Relaxed point defects in Se2In2S (R3m)

Each is one defect in a periodic cell, named by the atoms that it adds and removes. Nearby atoms may have rearranged, and its site needn't be the most stable one. Unless it was free, the lattice is the bulk crystal's, which may come from another functional.

One interstitial S atom (In20S11Se20, charge -1, atomic moments summing to 0.7 μB), relaxed in r2SCAN+rVV10:
51
Lattice="9.9858 -3.4592 0 -3.9943 2.3061 -9.5104 0 13.8367 0" pbc="T T T"
Se 4.03 2.336 -9.504
Se -1.925 5.802 -9.49
Se -3.977 9.227 -9.468
Se 2.101 5.86 -9.45
In 6.054 10.415 -8.545
In 0.062 13.857 -8.358
In 4.068 0.005 -8.325
In -1.944 3.474 -8.316
In 6.051 3.46 -8.264
In 2.068 3.559 -8.271
In 2.014 10.37 -8.319
In 0.089 6.981 -8.245
In -2.027 10.483 -8.225
In 4.208 7.084 -8.071
S 6.163 8.397 -6.67
S 5.948 11.032 -6.123
S -1.321 9.844 -5.997
S 3.913 0.033 -5.905
S 1.879 3.309 -5.859
S -2.022 3.488 -5.893
S 2.12 10.28 -5.894
S -0.073 13.736 -5.942
S 5.903 3.396 -5.848
S 3.456 6.535 -5.828
S -0.089 6.736 -5.82
In 7.952 -2.259 -4.428
In 1.906 1.122 -4.392
In 5.937 1.159 -4.358
In -0.031 11.442 -4.409
In 3.94 11.576 -4.399
In 3.861 4.529 -4.268
In 7.985 4.533 -4.308
In -0.02 4.601 -4.306
In 1.913 8.005 -4.304
In 5.881 7.973 -4.2
Se 7.936 9.239 -3.123
Se 5.942 -1.136 -2.999
Se -0.068 2.301 -2.99
Se 3.911 2.261 -2.952
Se 5.958 5.691 -3.002
Se 3.965 9.264 -3.027
Se 1.911 12.682 -3.027
Se 7.923 2.282 -2.93
Se -0.001 9.208 -2.899
Se 1.917 5.75 -2.835
Se 0.062 0.109 -0.157
Se 2.129 10.384 -0.173
Se 7.974 6.924 -0.105
Se 4.071 0.046 -0.014
Se 4.012 6.943 -0.034
Se 6.064 10.38 -0.04

S in place of one In atom (In19S11Se20, charge +3), loosely relaxed in r2SCAN+rVV10:
50
Lattice="9.9858 -3.4592 0 -3.9943 2.3061 -9.5104 0 13.8367 0" pbc="T T T"
Se -0.04 9.141 -9.488
Se 1.82 12.699 -9.478
Se -0.213 2.393 -9.349
Se -1.942 5.466 -9.347
In 3.97 -0.078 -8.465
In 5.962 10.33 -8.457
In 4.029 6.802 -8.41
In 5.948 3.34 -8.286
In 2.03 3.459 -8.266
In 1.961 10.333 -8.32
In 0.094 6.859 -8.221
In -1.976 10.358 -8.228
S -1.996 3.407 -8.099
In -0.131 13.811 -8.147
S -1.794 3.513 -6.18
S 4.05 -0.021 -6.023
S 3.82 6.768 -5.977
S 6.068 10.338 -5.975
S 5.978 3.439 -5.864
S 1.995 10.336 -5.882
S 1.97 3.431 -5.844
S -0.001 6.948 -5.802
S -2.002 10.455 -5.773
S -0.1 13.796 -5.697
In 5.727 7.942 -4.755
In 4.041 11.559 -4.543
In 2.004 1.213 -4.348
In 5.879 1.296 -4.339
In 4.012 4.627 -4.304
In 7.983 4.69 -4.253
In 2.012 8.156 -4.258
In 0.168 11.541 -4.258
In 0.15 4.824 -4.235
In 8.07 -2.373 -4.103
Se 6.019 -1.069 -3.134
Se 4.16 9.304 -3.09
Se 7.97 2.34 -3.014
Se 0.021 2.489 -2.999
Se 5.989 5.933 -3.001
Se 2.155 12.761 -3.001
Se 3.951 2.369 -2.911
Se 2.1 5.87 -2.854
Se 0.018 9.303 -2.883
Se 8.243 9.375 -2.339
Se -0.248 13.667 -0.601
Se 7.944 -0.024 -0.093
Se 5.969 3.393 -0.086
Se 0.095 6.801 -0.008
Se 7.93 6.83 -0.038
Se 2.028 10.324 -0.049

S in place of one In atom (In19S11Se20, charge +2, atomic moments summing to 0.7 μB), loosely relaxed in r2SCAN+rVV10:
50
Lattice="9.9858 -3.4592 0 -3.9943 2.3061 -9.5104 0 13.8367 0" pbc="T T T"
Se 1.861 12.699 -9.452
Se -0.247 2.353 -9.206
In 4 -0.037 -8.444
In 6.019 3.36 -8.37
In 4.002 6.83 -8.432
In 5.993 10.373 -8.424
In -0.05 6.852 -8.345
In 1.971 10.332 -8.306
In -1.999 10.367 -8.282
In 2.008 3.497 -8.246
In -0.085 13.769 -8.1
S -2.01 3.156 -7.915
S 4.075 -0.036 -5.997
S -1.775 3.266 -5.963
S 3.808 6.776 -5.999
S 5.965 3.419 -5.92
S -0.017 6.945 -5.897
S 6.071 10.321 -5.946
S 2.008 10.359 -5.87
S 1.98 3.421 -5.822
S -2.016 10.448 -5.828
S -0.075 13.759 -5.65
In 5.724 7.928 -4.768
In 4.074 11.55 -4.497
In 5.905 1.262 -4.351
In 7.971 4.663 -4.389
In 2.003 1.214 -4.278
In 4.005 4.627 -4.322
In 0.118 4.803 -4.306
In 1.998 8.163 -4.312
In 0.182 11.563 -4.199
In 8.078 -2.289 -4.104
Se 4.151 9.279 -3.087
Se 5.998 -1.069 -3.046
Se 7.975 2.357 -3.048
Se 6.007 5.911 -3.043
Se 2.189 12.756 -2.954
Se 3.986 2.377 -2.918
Se 0.044 2.508 -2.94
Se 2.071 5.893 -2.916
Se -0.012 9.289 -2.934
Se 8.266 9.426 -2.335
Se -0.221 13.692 -0.571
Se 7.911 0.008 -0.068
Se 5.951 3.409 -0.09
Se 1.998 3.32 -0.043
Se 0.054 6.86 -0.049
Se 3.971 6.892 -0.011
Se 7.952 6.869 -0.026
Se 2.045 10.363 -0.036

Se in place of one In atom (In19S10Se21, charge +3), relaxed in r2SCAN+rVV10:
50
Lattice="9.9858 -3.4592 0 -3.9943 2.3061 -9.5104 0 13.8367 0" pbc="T T T"
Se -0.041 9.15 -9.492
Se 1.835 12.679 -9.494
Se -0.127 2.339 -9.391
Se -1.956 5.548 -9.39
In 3.964 -0.078 -8.463
In 5.959 10.32 -8.455
In 4.019 6.807 -8.405
In 5.939 3.37 -8.281
In 2.048 3.457 -8.251
In 1.967 10.326 -8.319
In 0.091 6.874 -8.22
In -1.98 10.361 -8.23
In -0.103 13.784 -8.151
Se -2.046 3.368 -8.136
S 4.058 -0.025 -6.021
S -1.827 3.495 -6.041
S 3.815 6.77 -5.972
S 6.071 10.34 -5.975
S 5.978 3.447 -5.859
S 1.995 10.339 -5.884
S 1.969 3.431 -5.833
S -0.008 6.945 -5.8
S -2.007 10.457 -5.775
S -0.087 13.794 -5.705
In 5.725 7.943 -4.749
In 4.044 11.557 -4.538
In 2.015 1.211 -4.341
In 5.904 1.292 -4.346
In 4.007 4.628 -4.293
In 7.981 4.693 -4.261
In 2.008 8.156 -4.268
In 0.162 11.549 -4.257
In 0.133 4.811 -4.232
In 8.076 -2.343 -4.139
Se 6.017 -1.069 -3.118
Se 4.155 9.303 -3.087
Se 7.971 2.354 -2.997
Se 0.03 2.476 -2.982
Se 5.988 5.935 -2.998
Se 2.157 12.758 -3.001
Se 3.965 2.362 -2.913
Se 2.09 5.87 -2.856
Se 0.017 9.307 -2.893
Se 8.23 9.377 -2.375
Se 9.715 10.193 -0.618
Se 7.954 -0.022 -0.088
Se 5.962 3.389 -0.076
Se 0.085 6.82 -0.013
Se 7.93 6.826 -0.046
Se 2.031 10.328 -0.048

Se in place of one In atom (In19S10Se21, charge +2, atomic moments summing to 0.7 μB), loosely relaxed in r2SCAN+rVV10:
50
Lattice="9.9858 -3.4592 0 -3.9943 2.3061 -9.5104 0 13.8367 0" pbc="T T T"
Se 1.879 12.687 -9.457
Se -0.142 2.302 -9.31
In 4.015 -0.05 -8.439
In 6.015 3.39 -8.362
In 4.002 6.834 -8.42
In 5.998 10.364 -8.403
In 2.037 3.471 -8.265
In -0.019 6.872 -8.334
In 1.983 10.334 -8.291
In -1.991 10.367 -8.26
In -0.064 13.763 -8.106
Se -1.999 3.33 -8.04
S 4.063 -0.044 -5.994
S 3.805 6.775 -5.988
S -1.853 3.318 -5.878
S 5.966 3.42 -5.919
S -0.038 6.93 -5.891
S 1.998 10.35 -5.857
S 6.069 10.319 -5.924
S 1.965 3.407 -5.844
S -2.021 10.443 -5.807
S -0.081 13.773 -5.66
In 5.719 7.926 -4.743
In 4.061 11.543 -4.484
In 5.933 1.243 -4.369
In 7.965 4.66 -4.36
In 2.009 1.202 -4.307
In 3.99 4.616 -4.325
In 0.083 4.77 -4.319
In 1.983 8.151 -4.299
In 0.148 11.569 -4.193
In 8.066 -2.291 -4.09
Se 4.131 9.272 -3.074
Se 5.984 -1.073 -3.024
Se 7.971 2.356 -3.023
Se 5.989 5.9 -3.031
Se 2.17 12.751 -2.962
Se 3.993 2.361 -2.941
Se 0.055 2.483 -2.94
Se 2.048 5.869 -2.923
Se -0.017 9.288 -2.924
Se 8.256 9.408 -2.355
Se -0.207 13.675 -0.559
Se 7.952 -0.007 -0.076
Se 2.008 3.413 -0.113
Se 5.959 3.405 -0.084
Se 0.059 6.879 -0.044
Se 3.978 6.903 -0.004
Se 7.959 6.869 -0.016
Se 2.048 10.358 -0.023

In in place of one Se atom (In21S10Se19, charge +5), relaxed in r2SCAN+rVV10:
50
Lattice="9.9858 -3.4592 0 -3.9943 2.3061 -9.5104 0 13.8367 0" pbc="T T T"
Se 3.996 2.29 -9.478
Se 2.078 12.717 -8.718
In 6.064 3.513 -8.398
In 0.051 6.87 -8.409
In 4.057 6.878 -8.35
In -1.946 3.503 -8.337
In 2.057 10.055 -8.302
In -1.943 10.386 -8.348
In 5.995 10.394 -8.334
In -0.253 13.973 -8.267
In 2.061 3.467 -8.177
In 4.387 0.151 -8.11
S 5.913 3.684 -5.953
S -0.238 6.833 -5.971
S -2.074 3.501 -5.87
S 3.874 6.964 -5.901
S 2.001 10.159 -5.879
S -1.985 10.424 -5.904
S 5.978 10.453 -5.853
S 0.11 13.738 -5.878
S 1.945 3.443 -5.752
S 4.153 0.045 -5.681
In -1.722 1.213 -4.732
In 3.797 11.553 -4.652
In 1.65 7.878 -4.601
In 5.922 8.065 -4.63
In 5.968 1.581 -4.543
In 0.104 11.429 -4.509
In -0.031 4.671 -4.295
In 3.917 4.721 -4.275
In 7.894 4.721 -4.283
In 1.99 1.341 -4.067
Se 8.033 9.458 -3.093
Se 7.91 2.364 -2.977
Se 5.932 5.995 -2.991
Se -0.004 9.294 -2.994
Se 3.982 9.484 -2.97
Se 2.002 12.727 -3.044
Se -0.192 2.402 -2.921
Se 4.059 2.431 -2.866
Se 1.949 5.924 -2.921
In 6.058 10.002 -1.703
Se 0.062 0.001 -0.06
Se 2.02 3.453 -0.102
Se 4.018 6.917 -0.106
Se 8.07 6.899 -0.115
Se 0.06 6.958 -0.094
Se 1.983 10.383 -0.087
Se 4.074 0.043 -0.001
Se 6.06 3.404 -0.03
